Relaxed structures from a DFT study of SiH3Br adsorbed on Si-terminated TiSi(210) (axes b < c < a)

They can include metastable forms and reference structures, such as a clean host or a free molecule. Learned potentials proposed many of the starting structures, and made any amorphous part.

A slab (BrH3Si33Ti32), relaxed in rev-vdW-DF2 with the first 36 atoms held:
69
Lattice="10.9641 0 0 -4.5495 8.8918 0 0 0 25" pbc="T T F"
Si -0.157 1.901 6
Si 4.657 3.206 6
Si -2.432 6.347 6
Si 2.382 7.652 6
Ti 2.087 3.151 6.142
Ti 6.984 4.295 6.142
Ti -0.188 7.597 6.142
Ti 4.709 8.741 6.142
Ti 1.447 0.019 6.636
Ti 6.344 1.162 6.636
Ti -0.828 4.465 6.636
Ti 4.069 5.608 6.636
Si 3.774 1.107 6.778
Si 8.588 2.413 6.778
Si 1.499 5.553 6.778
Si 6.313 6.859 6.778
Si 8.401 0.67 8.426
Si 2.251 1.975 8.426
Si 6.126 5.116 8.426
Si -0.024 6.421 8.426
Ti -0.319 1.92 8.568
Ti 4.578 3.064 8.568
Ti -2.594 6.366 8.568
Ti 2.303 7.51 8.568
Ti 7.73 3.234 9.062
Ti 1.663 4.377 9.062
Ti 5.455 7.68 9.062
Ti -0.612 8.823 9.062
Si 6.182 1.181 9.204
Si -0.907 4.322 9.204
Si 3.907 5.627 9.204
Si -3.182 8.768 9.204
Si -0.155 0.744 10.852
Si 3.72 3.885 10.852
Si -2.43 5.19 10.852
Si 1.445 8.331 10.852
Ti 8.236 0.679 11.033
Ti 2.174 1.824 11.03
Ti 5.958 5.158 11.015
Ti -0.105 6.266 11.036
Ti 5.319 1.993 11.486
Ti -0.746 3.135 11.521
Ti 3.048 6.453 11.518
Ti -3.025 7.592 11.498
Si 7.631 3.118 11.628
Si 1.516 4.349 11.62
Si -0.761 8.792 11.614
Si 5.352 7.574 11.692
Ti -0.217 0.659 13.357
Ti 3.572 3.941 13.35
Si 6.12 3.933 13.355
Ti -2.484 5.054 13.392
Ti 1.308 8.395 13.351
Si 1.348 2.721 13.511
Si -0.964 7.189 13.493
Si 3.896 8.398 13.555
Ti 2.945 0.817 13.767
Ti 0.662 5.269 13.768
Ti 7.846 1.991 13.874
Ti 5.575 6.329 13.969
Si -3.21 7.68 14.133
Si 5.206 1.877 14.156
Si -0.867 3.145 14.177
Si 2.924 6.319 14.193
H -2.44 5.47 15.175
H 7.39 2.491 15.681
Si 8.036 3.983 15.659
Br 5.971 5.178 16.434
H 8.738 3.959 16.973

A slab (BrH3Si33Ti32), relaxed in rev-vdW-DF2 with the first 36 atoms held:
69
Lattice="10.9641 0 0 -4.5495 8.8918 0 0 0 25" pbc="T T F"
Si -0.157 1.901 6
Si 4.657 3.206 6
Si -2.432 6.347 6
Si 2.382 7.652 6
Ti 2.087 3.151 6.142
Ti 6.984 4.295 6.142
Ti -0.188 7.597 6.142
Ti 4.709 8.741 6.142
Ti 1.447 0.019 6.636
Ti 6.344 1.162 6.636
Ti -0.828 4.465 6.636
Ti 4.069 5.608 6.636
Si 3.774 1.107 6.778
Si 8.588 2.413 6.778
Si 1.499 5.553 6.778
Si 6.313 6.859 6.778
Si 8.401 0.67 8.426
Si 2.251 1.975 8.426
Si 6.126 5.116 8.426
Si -0.024 6.421 8.426
Ti -0.319 1.92 8.568
Ti 4.578 3.064 8.568
Ti -2.594 6.366 8.568
Ti 2.303 7.51 8.568
Ti 7.73 3.234 9.062
Ti 1.663 4.377 9.062
Ti 5.455 7.68 9.062
Ti -0.612 8.823 9.062
Si 6.182 1.181 9.204
Si -0.907 4.322 9.204
Si 3.907 5.627 9.204
Si -3.182 8.768 9.204
Si -0.155 0.744 10.852
Si 3.72 3.885 10.852
Si -2.43 5.19 10.852
Si 1.445 8.331 10.852
Ti 8.221 0.689 11.041
Ti 2.171 1.823 11.039
Ti 5.955 5.139 11.033
Ti -0.098 6.268 11.039
Ti 5.328 2.007 11.496
Ti -0.751 3.143 11.509
Ti 3.046 6.443 11.487
Ti -3.02 7.592 11.51
Si 7.622 3.139 11.64
Si 1.517 4.346 11.625
Si 5.35 7.576 11.617
Si -0.748 8.799 11.63
Ti 3.583 3.928 13.343
Ti -0.211 0.626 13.353
Ti -2.485 5.092 13.356
Si 1.294 2.732 13.527
Si 6.187 3.937 13.52
Si -0.971 7.178 13.511
Si 3.927 8.342 13.478
Ti 1.323 8.396 13.451
Ti 2.91 0.826 13.765
Ti 7.842 1.875 13.825
Ti 0.661 5.267 13.775
Ti 5.591 6.359 13.778
Si 5.155 1.906 14.123
Si 2.984 6.253 14.14
Si -0.947 3.186 14.185
Si -3.205 7.627 14.19
H 1.219 8.146 15.304
H 7.842 1.655 15.684
Si 6.733 0.472 15.801
H 5.857 1.063 16.853
Br 3.558 8.021 17.099

A slab (BrH3Si33Ti32), relaxed in rev-vdW-DF2 with the first 36 atoms held:
69
Lattice="10.9641 0 0 -4.5495 8.8918 0 0 0 25" pbc="T T F"
Si -0.157 1.901 6
Si 4.657 3.206 6
Si -2.432 6.347 6
Si 2.382 7.652 6
Ti 2.087 3.151 6.142
Ti 6.984 4.295 6.142
Ti -0.188 7.597 6.142
Ti 4.709 8.741 6.142
Ti 1.447 0.019 6.636
Ti 6.344 1.162 6.636
Ti -0.828 4.465 6.636
Ti 4.069 5.608 6.636
Si 3.774 1.107 6.778
Si 8.588 2.413 6.778
Si 1.499 5.553 6.778
Si 6.313 6.859 6.778
Si 8.401 0.67 8.426
Si 2.251 1.975 8.426
Si 6.126 5.116 8.426
Si -0.024 6.421 8.426
Ti -0.319 1.92 8.568
Ti 4.578 3.064 8.568
Ti -2.594 6.366 8.568
Ti 2.303 7.51 8.568
Ti 7.73 3.234 9.062
Ti 1.663 4.377 9.062
Ti 5.455 7.68 9.062
Ti -0.612 8.823 9.062
Si 6.182 1.181 9.204
Si -0.907 4.322 9.204
Si 3.907 5.627 9.204
Si -3.182 8.768 9.204
Si -0.155 0.744 10.852
Si 3.72 3.885 10.852
Si -2.43 5.19 10.852
Si 1.445 8.331 10.852
Ti 8.229 0.686 11.04
Ti 2.171 1.823 11.04
Ti 5.961 5.135 11.027
Ti -0.087 6.266 11.037
Ti 5.32 2.015 11.49
Ti -0.733 3.138 11.513
Ti 3.043 6.441 11.517
Ti -3.027 7.596 11.479
Si 7.635 3.126 11.618
Si 5.347 7.574 11.624
Si 1.524 4.34 11.659
Si -0.754 8.821 11.661
Ti -0.184 0.606 13.354
Ti 3.617 3.89 13.351
Ti -2.466 5.052 13.352
Si -0.986 7.135 13.379
Ti 1.331 8.331 13.383
Si 1.343 2.694 13.543
Si 6.206 3.915 13.502
Si 3.936 8.344 13.518
Ti 7.898 1.905 13.768
Ti 5.617 6.331 13.764
Ti 0.674 5.311 13.869
Ti 2.977 0.757 13.966
Si 5.256 1.869 14.13
Si -3.206 7.566 14.138
Si -0.904 3.155 14.2
Si 3.045 6.227 14.194
H 1.527 8.692 15.167
H 0.264 5.753 15.704
Si 0.929 7.236 15.652
Br -1.003 8.613 16.507
H 1.654 7.187 16.954

A slab (BrH3Si33Ti32), relaxed in rev-vdW-DF2 with the first 36 atoms held:
69
Lattice="10.9641 0 0 -4.5495 8.8918 0 0 0 25" pbc="T T F"
Si -0.157 1.901 6
Si 4.657 3.206 6
Si -2.432 6.347 6
Si 2.382 7.652 6
Ti 2.087 3.151 6.142
Ti 6.984 4.295 6.142
Ti -0.188 7.597 6.142
Ti 4.709 8.741 6.142
Ti 1.447 0.019 6.636
Ti 6.344 1.162 6.636
Ti -0.828 4.465 6.636
Ti 4.069 5.608 6.636
Si 3.774 1.107 6.778
Si 8.588 2.413 6.778
Si 1.499 5.553 6.778
Si 6.313 6.859 6.778
Si 8.401 0.67 8.426
Si 2.251 1.975 8.426
Si 6.126 5.116 8.426
Si -0.024 6.421 8.426
Ti -0.319 1.92 8.568
Ti 4.578 3.064 8.568
Ti -2.594 6.366 8.568
Ti 2.303 7.51 8.568
Ti 7.73 3.234 9.062
Ti 1.663 4.377 9.062
Ti 5.455 7.68 9.062
Ti -0.612 8.823 9.062
Si 6.182 1.181 9.204
Si -0.907 4.322 9.204
Si 3.907 5.627 9.204
Si -3.182 8.768 9.204
Si -0.155 0.744 10.852
Si 3.72 3.885 10.852
Si -2.43 5.19 10.852
Si 1.445 8.331 10.852
Ti 8.224 0.692 11.044
Ti 2.175 1.82 11.04
Ti 5.956 5.142 11.031
Ti -0.095 6.268 11.042
Ti 5.317 2.005 11.501
Ti -0.745 3.143 11.509
Ti 3.046 6.441 11.493
Ti -3.031 7.592 11.497
Si 7.624 3.133 11.629
Si 1.519 4.338 11.635
Si 5.341 7.584 11.629
Si -0.749 8.791 11.629
Ti 3.599 3.885 13.345
Ti -0.206 0.631 13.355
Ti -2.489 5.071 13.355
Ti 1.3 8.312 13.44
Si 1.305 2.726 13.526
Si 6.183 3.915 13.517
Si -0.994 7.156 13.469
Si 3.914 8.354 13.536
Ti 2.929 0.83 13.766
Ti 7.883 1.913 13.784
Ti 0.684 5.304 13.818
Ti 5.621 6.349 13.77
Si 3.048 6.222 14.129
Si 5.227 1.852 14.158
Si -0.929 3.182 14.194
Si -3.196 7.632 14.191
H 1.267 8.572 15.269
H 0.472 5.499 15.667
Si 0.796 7.095 15.756
H -0.418 7.505 16.527
Br 2.396 6.944 17.39

A slab (BrH3Si33Ti32), relaxed in rev-vdW-DF2 with the first 36 atoms held:
69
Lattice="10.9641 0 0 -4.5495 8.8918 0 0 0 25" pbc="T T F"
Si -0.157 1.901 6
Si 4.657 3.206 6
Si -2.432 6.347 6
Si 2.382 7.652 6
Ti 2.087 3.151 6.142
Ti 6.984 4.295 6.142
Ti -0.188 7.597 6.142
Ti 4.709 8.741 6.142
Ti 1.447 0.019 6.636
Ti 6.344 1.162 6.636
Ti -0.828 4.465 6.636
Ti 4.069 5.608 6.636
Si 3.774 1.107 6.778
Si 8.588 2.413 6.778
Si 1.499 5.553 6.778
Si 6.313 6.859 6.778
Si 8.401 0.67 8.426
Si 2.251 1.975 8.426
Si 6.126 5.116 8.426
Si -0.024 6.421 8.426
Ti -0.319 1.92 8.568
Ti 4.578 3.064 8.568
Ti -2.594 6.366 8.568
Ti 2.303 7.51 8.568
Ti 7.73 3.234 9.062
Ti 1.663 4.377 9.062
Ti 5.455 7.68 9.062
Ti -0.612 8.823 9.062
Si 6.182 1.181 9.204
Si -0.907 4.322 9.204
Si 3.907 5.627 9.204
Si -3.182 8.768 9.204
Si -0.155 0.744 10.852
Si 3.72 3.885 10.852
Si -2.43 5.19 10.852
Si 1.445 8.331 10.852
Ti 8.222 0.694 11.031
Ti 2.173 1.818 11.036
Ti 5.952 5.147 11.028
Ti -0.085 6.259 11.007
Ti 5.333 2.016 11.485
Ti -0.742 3.135 11.509
Ti 3.037 6.439 11.505
Ti -3.033 7.596 11.487
Si 7.625 3.14 11.611
Si 1.522 4.333 11.629
Si 5.332 7.582 11.619
Si -0.755 8.816 11.648
Ti -0.206 0.601 13.349
Ti -2.476 5.048 13.35
Si -1.018 7.092 13.336
Ti 3.588 3.962 13.354
Si 1.337 2.691 13.522
Si 6.2 3.969 13.484
Ti 1.249 8.393 13.497
Si 3.893 8.353 13.494
Ti 7.864 1.901 13.783
Ti 0.65 5.251 13.765
Ti 5.56 6.361 13.772
Ti 2.99 0.739 13.924
Si 5.177 1.984 14.087
Si -0.908 3.167 14.174
Si 2.945 6.292 14.197
Si -3.213 7.57 14.166
H 8.062 1.807 15.675
Si 6.764 0.934 15.955
Br -0.26 8.47 15.992
H 2.785 8.657 16.695
H 6.08 1.822 16.943
